Relaxed structures: Pt2Al3 with Sb on 1 of 12 Al sites

The cell and atoms relaxed within their starting symmetry. The learned potential PET-MAD chose the sites of any additives.

The crystal (Al11Pt8Sb), relaxed in r2SCAN:
{"group": "Cm", "cell": {"a": 10.434, "b": 8.507, "c": 9.036, "beta": 125.24}, "sites": [["Al", "2a", 0.0035, 0, 0.0038], ["Al", "2a", 0.0042, 0.5, 0.0009], ["Al", "2a", 0.0061, 0.5, 0.662], ["Al", "2a", 0.4827, 0.5, 0.3139], ["Al", "2a", 0.4878, 0, 0.3292], ["Al", "4b", 0.24, 0.2479, 0.4975], ["Al", "4b", 0.2486, 0.2619, 0.8447], ["Al", "4b", 0.2597, 0.2476, 0.1695], ["Pt", "2a", 0.2431, 0.5, 0.6649], ["Pt", "2a", 0.2469, 0.5, 0.3279], ["Pt", "2a", 0.2496, 0, 0.3322], ["Pt", "2a", 0.2617, 0, 0.6665], ["Pt", "4b", 0.0023, 0.253, 0.8376], ["Pt", "4b", 0.4998, 0.2499, 0.1674], ["Sb", "2a", 0.0136, 0, 0.6654]]}
